Relaxed structures: P63/mmc Ru(10-11) on R-3c Al2O3(11-23)

3 cells of Ru(10-11) on 1 of Al2O3(11-23), with [2-1-1-3] along [01-1-1]; the film is strained by +1.6% and +1.3% in the plane and −0.9% along its normal. The learned potential PET-MAD placed the film on the substrate, for up to three pairs of terminations. DFT then relaxed up to 6 Å on each side of the interface, with the rest of the substrate held and the rest of the film rigid, and the same atoms of each slab alone.

The interface (32 Al, 48 O and 36 Ru atoms), relaxed in r2SCAN+rVV10:
116
Lattice="5.1145 0 0 2.2049 7.9246 0 0 0 40.96" pbc="T T F"
Al 4.416 0.337 6.71
O 2.74 0.616 6.719
O 3.431 3.357 6.879
O 4.097 5.739 6.904
O 6.19 3.881 6.99
Al 2.481 4.957 7.064
O 6.714 6.601 7.136
O 0.41 1.463 7.217
Al 2.046 2.3 7.204
Al 4.71 4.222 7.895
Al 4.776 6.993 7.918
O 2.776 4.918 8.888
O 2.008 2.165 9.046
O 3.492 7.645 9.026
Al 5.369 1.388 9.077
O 3.901 0.231 9.15
O 5.398 5.72 9.192
Al 2.025 6.515 9.27
O 4.568 3.009 9.364
Al 2.791 3.528 10.033
Al 2.469 0.737 10.262
O 0.639 1.24 10.926
O 1.324 4.016 11.084
Al 5.324 5.634 11.085
O 1.999 6.443 11.084
O 3.206 2.07 11.318
Al 4.996 2.879 11.317
O 3.881 4.497 11.318
O 4.556 7.27 11.487
Al 2.766 7.768 12.125
Al 2.439 5.013 12.358
O 5.763 5.512 12.996
O 4.234 0.361 13.165
Al 3.119 1.978 13.165
O 4.909 2.788 13.165
O 1.676 0.841 13.399
O 3.206 6.339 13.399
Al 4.996 7.148 13.398
O 2.351 3.615 13.568
Al 5.676 4.113 14.206
Al 5.348 1.358 14.438
O 3.558 1.856 15.076
O 4.234 4.63 15.245
Al 3.119 6.247 15.246
O 4.909 7.057 15.245
O 1.001 2.683 15.479
Al 2.791 3.492 15.479
O 1.676 5.11 15.479
O 2.352 7.884 15.648
Al 3.471 0.457 16.286
Al 5.348 5.627 16.519
O 3.558 6.125 17.157
O 2.029 0.974 17.326
Al 0.914 2.592 17.327
O 2.704 3.401 17.326
O 4.585 1.455 17.566
O 6.123 6.959 17.561
Al 2.799 7.773 17.587
O 5.265 4.222 17.716
Al 3.459 4.724 18.363
Al 3.127 1.949 18.62
O 1.354 2.46 19.285
O 2.032 5.26 19.389
Al 6.044 6.885 19.399
O 2.72 7.722 19.456
O 3.905 3.271 19.619
Al 5.697 4.111 19.573
O 4.59 5.751 19.593
O 3.075 0.582 19.85
Al 1.249 1.166 20.643
Al 3.204 6.295 20.66
O 6.496 6.724 21.297
O 5.536 4.017 21.351
Al 3.93 3.183 21.469
Al 3.476 0.397 21.744
O 4.909 1.528 21.733
O 2.504 2.055 21.837
O 3.076 4.818 21.821
O 3.966 7.548 21.769
Al 6.436 5.182 22.239
Ru 3.927 7.43 23.945
Ru 2.433 2.19 23.966
Ru 3.232 4.823 24.021
Ru 5.011 1.44 24.15
Ru 6.462 6.72 24.33
Ru 5.751 4.122 24.383
Ru 3.153 0.584 25.878
Ru 3.86 3.151 25.904
Ru 4.615 5.865 25.94
Ru 2.796 7.794 26.231
Ru 1.297 2.45 26.256
Ru 2.055 5.121 26.277
Ru 4.627 1.557 27.987
Ru 5.364 4.194 27.985
Ru 6.117 6.854 27.981
Ru 2.064 0.844 28.297
Ru 2.801 3.478 28.306
Ru 3.552 6.133 28.315
Ru 0.979 2.574 29.984
Ru 1.714 5.215 29.984
Ru 2.449 7.857 29.984
Ru 3.539 1.86 30.327
Ru 4.274 4.502 30.327
Ru 5.009 7.143 30.327
Ru 1.726 0.944 32.053
Ru 2.461 3.585 32.053
Ru 3.196 6.227 32.053
Ru 4.287 0.231 32.369
Ru 5.022 2.873 32.369
Ru 5.757 5.514 32.369
Ru 3.126 1.977 34.006
Ru 3.861 4.618 34.006
Ru 4.596 7.26 34.006
Ru 0.613 1.253 34.299
Ru 1.348 3.894 34.299
Ru 2.083 6.536 34.299

The slab of R-3c Al2O3(11-23) alone (32 Al and 48 O atoms), relaxed in r2SCAN+rVV10:
80
Lattice="5.1145 0 0 2.2049 7.9246 0 0 0 28.8" pbc="T T F"
Al 4.416 0.337 6.788
O 2.74 0.616 6.797
O 3.431 3.357 6.957
O 4.097 5.739 6.982
O 6.19 3.881 7.068
Al 2.481 4.957 7.142
O 6.714 6.601 7.214
O 0.41 1.463 7.295
Al 2.046 2.3 7.282
Al 4.71 4.222 7.973
Al 4.776 6.993 7.995
O 2.776 4.918 8.966
O 2.008 2.165 9.124
O 3.492 7.645 9.103
O 3.901 0.231 9.228
Al 5.369 1.388 9.155
O 5.398 5.72 9.27
Al 2.025 6.515 9.348
O 4.568 3.009 9.442
Al 2.791 3.528 10.111
Al 2.469 0.737 10.339
O 0.639 1.24 11.004
O 1.324 4.016 11.162
Al 5.324 5.634 11.163
O 1.999 6.443 11.162
O 3.206 2.07 11.396
Al 4.996 2.879 11.395
O 3.881 4.497 11.396
O 4.556 7.27 11.565
Al 2.766 7.768 12.203
Al 2.439 5.013 12.435
O 5.763 5.512 13.074
O 4.234 0.361 13.242
Al 3.119 1.978 13.243
O 4.909 2.788 13.242
O 1.676 0.841 13.477
O 3.206 6.339 13.477
Al 4.996 7.148 13.476
O 2.351 3.615 13.646
Al 5.676 4.113 14.284
Al 5.348 1.358 14.516
O 3.558 1.856 15.154
O 4.234 4.63 15.323
Al 3.119 6.247 15.324
O 4.909 7.057 15.323
O 1.001 2.683 15.557
Al 2.791 3.492 15.556
O 1.676 5.11 15.557
O 2.352 7.884 15.726
Al 3.471 0.457 16.364
Al 5.348 5.627 16.597
O 3.558 6.125 17.235
O 2.029 0.974 17.404
Al 0.914 2.592 17.404
O 2.704 3.401 17.404
O 4.588 1.456 17.635
O 6.142 6.937 17.628
Al 2.806 7.78 17.669
O 5.271 4.229 17.798
Al 3.441 4.737 18.46
Al 3.123 1.946 18.689
O 1.343 2.459 19.358
Al 6.093 6.877 19.45
O 2.724 7.678 19.538
Al 5.656 4.079 19.647
O 2.011 5.239 19.58
O 3.9 3.306 19.68
O 4.627 5.749 19.696
O 3.137 0.552 19.833
Al 1.206 1.244 20.827
Al 3.348 6.401 20.809
Al 3.873 3.17 21.521
O 5.507 4.004 21.504
O 6.526 6.792 21.57
Al 3.434 0.514 21.657
O 4.839 1.586 21.73
O 2.482 2.114 21.841
O 4.027 7.654 21.82
O 3.177 4.855 22.007
Al 1.502 5.131 21.991

The strained slab of P63/mmc Ru(10-11) alone (36 Ru atoms), relaxed in r2SCAN+rVV10:
36
Lattice="5.1145 0 0 2.2049 7.9246 0 0 0 24" pbc="T T F"
Ru 2.388 2.193 6.857
Ru 3.123 4.835 6.857
Ru 3.858 7.476 6.857
Ru 4.99 1.455 7.143
Ru 5.724 4.096 7.143
Ru 6.46 6.738 7.143
Ru 3.121 0.553 8.771
Ru 3.856 3.195 8.771
Ru 4.591 5.837 8.771
Ru 1.308 2.482 9.088
Ru 2.042 5.124 9.088
Ru 2.777 7.765 9.088
Ru 4.605 1.565 10.822
Ru 5.34 4.206 10.822
Ru 6.075 6.848 10.822
Ru 2.043 0.849 11.157
Ru 2.778 3.491 11.157
Ru 3.513 6.132 11.157
Ru 0.95 2.58 12.831
Ru 1.685 5.222 12.831
Ru 2.42 7.863 12.831
Ru 3.51 1.867 13.173
Ru 4.245 4.508 13.173
Ru 4.98 7.15 13.173
Ru 1.697 0.95 14.9
Ru 2.432 3.592 14.9
Ru 3.167 6.233 14.9
Ru 4.258 0.237 15.216
Ru 4.993 2.879 15.216
Ru 5.728 5.521 15.216
Ru 3.097 1.983 16.853
Ru 3.832 4.625 16.853
Ru 4.567 7.266 16.853
Ru 0.584 1.259 17.145
Ru 1.319 3.9 17.145
Ru 2.054 6.542 17.145
